Relaxed structures: R-3m NaTmS2(0001) on Pnma BaSi2O5(100)

8 cells of NaTmS2(0001) on 3 of BaSi2O5(100), with [1-210] along [010]; the film is strained by +1.8% and −1.7% in the plane and +0.0% along its normal. The learned potential PET-MAD placed the film on the substrate, for up to three pairs of terminations. DFT then relaxed up to 6 Å on each side of the interface, with the rest of the substrate held and the rest of the film rigid, and the same atoms of each slab alone.

The interface (18 Ba, 24 Na, 90 O, 48 S, 36 Si and 24 Tm atoms), relaxed in r2SCAN+rVV10:
240
Lattice="0 7.658 0 -13.742 0 0 0 0 53.76" pbc="T T F"
Ba -10.48 1.917 7.297
Ba -5.899 1.917 7.297
Ba -1.319 1.917 7.297
O -12.558 0.407 7.643
O -7.978 0.407 7.643
O -3.397 0.407 7.643
O -12.557 3.424 7.646
O -7.977 3.424 7.646
O -3.396 3.424 7.646
O -13.538 5.745 8.618
O -8.957 5.745 8.618
O -4.376 5.745 8.618
Si -13.089 4.213 8.9
Si -8.508 4.213 8.9
Si -3.928 4.213 8.9
Si -13.089 7.277 8.899
Si -8.508 7.277 8.899
Si -3.927 7.277 8.899
O -9.861 0.405 9.428
O -5.281 0.405 9.428
O -0.7 0.405 9.428
O -9.865 3.428 9.427
O -5.284 3.428 9.427
O -0.703 3.428 9.427
O -12.15 7.214 10.248
O -7.569 7.214 10.248
O -2.988 7.214 10.248
O -12.154 4.273 10.251
O -7.573 4.273 10.251
O -2.992 4.273 10.251
Si -10.821 0.359 10.751
Si -6.241 0.359 10.751
Si -1.66 0.359 10.751
Si -10.823 3.472 10.751
Si -6.242 3.472 10.751
Si -1.661 3.472 10.751
O -11.264 1.915 11.031
O -6.683 1.915 11.031
O -2.103 1.915 11.031
O -10.244 4.107 12.071
O -5.664 4.107 12.071
O -1.083 4.107 12.071
O -10.244 7.38 12.071
O -5.664 7.38 12.071
O -1.083 7.38 12.071
Ba -12.746 5.743 12.642
Ba -8.165 5.743 12.642
Ba -3.584 5.743 12.642
Ba -10.158 1.914 13.817
Ba -5.577 1.914 13.817
Ba -0.996 1.914 13.817
O -12.659 0.278 14.387
O -8.078 0.278 14.387
O -3.498 0.278 14.387
O -12.659 3.551 14.387
O -8.078 3.551 14.387
O -3.498 3.551 14.387
O -11.594 5.743 15.409
O -7.013 5.743 15.409
O -2.433 5.743 15.409
Si -12.073 4.201 15.703
Si -7.493 4.201 15.703
Si -2.912 4.201 15.703
Si -12.073 7.286 15.703
Si -7.493 7.286 15.703
Si -2.912 7.286 15.703
O -10.752 0.453 16.199
O -6.171 0.453 16.199
O -1.591 0.453 16.199
O -10.752 3.376 16.199
O -6.171 3.376 16.199
O -1.591 3.376 16.199
O -13.042 4.282 17.019
O -8.462 4.282 17.019
O -3.881 4.282 17.019
O -13.042 7.205 17.019
O -8.462 7.205 17.019
O -3.881 7.205 17.019
Si -9.783 0.372 17.515
Si -5.202 0.372 17.515
Si -0.622 0.372 17.515
Si -9.783 3.457 17.515
Si -5.202 3.457 17.515
Si -0.622 3.457 17.515
O -9.304 1.914 17.809
O -4.723 1.914 17.809
O -0.142 1.914 17.809
O -10.369 4.107 18.831
O -5.788 4.107 18.831
O -1.207 4.107 18.831
O -10.369 7.38 18.831
O -5.788 7.38 18.831
O -1.207 7.38 18.831
Ba -12.448 5.743 19.401
Ba -7.867 5.743 19.401
Ba -3.287 5.743 19.401
Ba -10.455 1.914 20.576
Ba -5.875 1.914 20.576
Ba -1.294 1.914 20.576
O -12.572 0.278 21.145
O -12.566 3.522 21.106
O -8.005 0.279 21.154
O -3.447 0.296 21.169
O -7.884 3.57 21.196
O -3.344 3.583 21.177
O -13.595 5.718 22.154
O -9.013 5.723 22.199
O -4.473 5.741 22.19
Si -13.127 4.169 22.432
Si -13.166 7.276 22.45
Si -8.474 4.205 22.515
Si -3.936 4.218 22.498
Si -8.601 7.288 22.466
Si -4.029 7.291 22.478
O -9.964 0.412 22.913
O -0.787 0.409 22.899
O -0.705 3.355 22.948
O -5.363 0.442 22.976
O -9.776 3.331 22.997
O -5.238 3.353 22.987
O -12.117 4.226 23.713
O -7.499 4.345 23.834
O -2.957 4.338 23.81
O -12.246 7.234 23.797
O -3.076 7.231 23.808
O -7.675 7.279 23.811
Si -1.718 0.377 24.241
Si -10.869 0.332 24.28
Si -6.341 0.433 24.282
Si -10.809 3.407 24.258
Si -1.668 3.444 24.276
Si -6.179 3.482 24.322
O -2.221 1.914 24.519
O -11.296 1.884 24.602
O -6.783 1.979 24.584
O -10.28 7.236 25.524
O -1.104 7.392 25.545
O -1.01 3.981 25.6
O -10.295 4.103 25.578
O -5.489 4.116 25.593
O -5.827 7.45 25.632
Ba -12.798 5.65 26.048
Ba -8.293 5.685 26.183
Ba -3.711 6.093 26.267
Na -0.791 1.756 26.793
Na -4.144 2.731 27
Na -10.648 2.461 27.121
Na -7.058 1.037 27.175
S -2.707 0.826 28.7
S -9.425 0.787 28.82
S -12.909 2.771 28.765
S -2.69 4.604 28.795
S -6.1 6.543 28.809
S -6.097 2.765 28.883
S -9.525 4.624 28.877
S -12.954 6.617 28.894
Tm -1.5 6.566 30.238
Tm -11.768 0.836 30.292
Tm -4.929 0.813 30.303
Tm -1.485 2.731 30.267
Tm -11.795 4.672 30.312
Tm -4.926 4.657 30.331
Tm -8.346 6.544 30.346
Tm -8.355 2.731 30.35
S -0.338 0.825 31.748
S -7.181 0.808 31.824
S -10.642 2.741 31.812
S -3.742 2.723 31.78
S -7.184 4.643 31.837
S -0.357 4.649 31.757
S -10.631 6.581 31.809
S -3.744 6.575 31.779
Na -9.475 0.821 33.585
Na -2.604 0.821 33.585
Na -12.911 2.736 33.585
Na -6.04 2.736 33.585
Na -9.475 4.65 33.585
Na -2.604 4.65 33.585
Na -12.911 6.565 33.585
Na -6.04 6.565 33.585
S -11.781 0.82 35.373
S -4.91 0.82 35.373
S -8.345 2.734 35.373
S -1.474 2.734 35.373
S -11.781 4.649 35.373
S -4.91 4.649 35.373
S -8.345 6.563 35.373
S -1.474 6.563 35.373
Tm -7.185 0.821 36.861
Tm -0.314 0.821 36.861
Tm -10.621 2.736 36.861
Tm -3.75 2.736 36.861
Tm -7.185 4.65 36.861
Tm -0.314 4.65 36.861
Tm -10.621 6.565 36.861
Tm -3.75 6.565 36.861
S -9.459 0.821 38.35
S -2.588 0.821 38.35
S -12.895 2.736 38.35
S -6.024 2.736 38.35
S -9.459 4.65 38.35
S -2.588 4.65 38.35
S -12.895 6.565 38.35
S -6.024 6.565 38.35
Na -11.765 0.821 40.137
Na -4.894 0.821 40.137
Na -8.33 2.736 40.137
Na -1.459 2.736 40.137
Na -11.765 4.65 40.137
Na -4.894 4.65 40.137
Na -8.33 6.565 40.137
Na -1.459 6.565 40.137
S -7.165 0.804 41.923
S -0.317 0.836 41.917
S -3.729 2.719 41.923
S -10.623 2.75 41.917
S -0.294 4.633 41.923
S -7.188 4.665 41.917
S -10.601 6.548 41.923
S -3.752 6.579 41.917
Tm -9.454 0.838 43.434
Tm -6.019 2.752 43.434
Tm -2.583 4.667 43.434
Tm -12.889 6.581 43.434
Tm -2.568 0.8 43.476
Tm -12.874 2.715 43.476
Tm -9.439 4.63 43.476
Tm -6.003 6.544 43.476
S -11.712 0.825 44.971
S -4.857 0.822 45.019
S -8.277 2.739 44.971
S -1.422 2.737 45.019
S -11.728 4.651 45.019
S -4.841 4.654 44.971
S -8.293 6.566 45.019
S -1.406 6.568 44.971
Na -7.128 0.843 46.391
Na -3.692 2.758 46.391
Na -0.257 4.672 46.391
Na -10.563 6.587 46.391

The strained slab of R-3m NaTmS2(0001) alone (24 Na, 48 S and 24 Tm atoms), relaxed in r2SCAN+rVV10:
96
Lattice="0 7.658 0 -13.742 0 0 0 0 33.6" pbc="T T F"
Na -7.239 0.723 7.349
Na -0.368 0.723 7.349
Na -10.675 2.84 7.349
Na -3.803 2.84 7.349
S -9.509 0.837 8.723
S -2.638 0.837 8.723
S -12.945 2.725 8.723
S -6.074 2.725 8.722
S -9.495 4.671 8.775
S -2.623 4.671 8.775
S -12.93 6.549 8.775
S -6.059 6.549 8.775
Tm -11.766 4.671 10.231
Tm -4.895 4.671 10.23
Tm -8.331 6.549 10.23
Tm -1.46 6.549 10.231
Tm -11.788 0.798 10.255
Tm -4.917 0.798 10.255
Tm -8.353 2.764 10.255
Tm -1.482 2.764 10.256
S -7.188 0.83 11.729
S -0.317 0.83 11.729
S -10.624 2.733 11.729
S -3.753 2.733 11.729
S -7.172 4.652 11.736
S -0.301 4.652 11.736
S -10.607 6.569 11.736
S -3.736 6.569 11.736
Na -9.46 0.824 13.528
Na -2.589 0.824 13.528
Na -12.895 2.739 13.528
Na -6.024 2.739 13.528
Na -9.46 4.653 13.528
Na -2.589 4.653 13.528
Na -12.895 6.568 13.528
Na -6.024 6.568 13.528
S -11.765 0.823 15.315
S -4.894 0.823 15.315
S -8.33 2.737 15.315
S -1.459 2.737 15.315
S -11.765 4.652 15.315
S -4.894 4.652 15.315
S -8.33 6.566 15.315
S -1.459 6.566 15.315
Tm -7.17 0.824 16.804
Tm -0.299 0.824 16.804
Tm -10.605 2.739 16.804
Tm -3.734 2.739 16.804
Tm -7.17 4.653 16.804
Tm -0.299 4.653 16.804
Tm -10.605 6.568 16.804
Tm -3.734 6.568 16.804
S -9.444 0.824 18.293
S -2.573 0.824 18.293
S -12.879 2.739 18.293
S -6.008 2.739 18.293
S -9.444 4.653 18.293
S -2.573 4.653 18.293
S -12.879 6.568 18.293
S -6.008 6.568 18.293
Na -11.75 0.824 20.08
Na -4.879 0.824 20.08
Na -8.315 2.739 20.08
Na -1.444 2.739 20.08
Na -11.75 4.653 20.08
Na -4.879 4.653 20.08
Na -8.315 6.568 20.08
Na -1.444 6.568 20.08
S -7.149 0.807 21.866
S -0.301 0.839 21.86
S -3.714 2.722 21.866
S -10.608 2.753 21.86
S -0.279 4.636 21.866
S -7.172 4.668 21.86
S -10.585 6.551 21.866
S -3.737 6.582 21.86
Tm -9.438 0.841 23.377
Tm -2.552 0.803 23.419
Tm -12.859 2.718 23.419
Tm -6.003 2.755 23.377
Tm -9.423 4.632 23.419
Tm -2.567 4.67 23.377
Tm -5.988 6.547 23.419
Tm -12.874 6.584 23.377
S -11.697 0.828 24.914
S -8.261 2.742 24.914
S -4.826 4.657 24.914
S -1.39 6.571 24.914
S -4.842 0.825 24.962
S -1.407 2.74 24.962
S -11.713 4.654 24.962
S -8.277 6.569 24.962
Na -7.112 0.846 26.334
Na -3.677 2.761 26.334
Na -0.241 4.675 26.334
Na -10.548 6.59 26.334
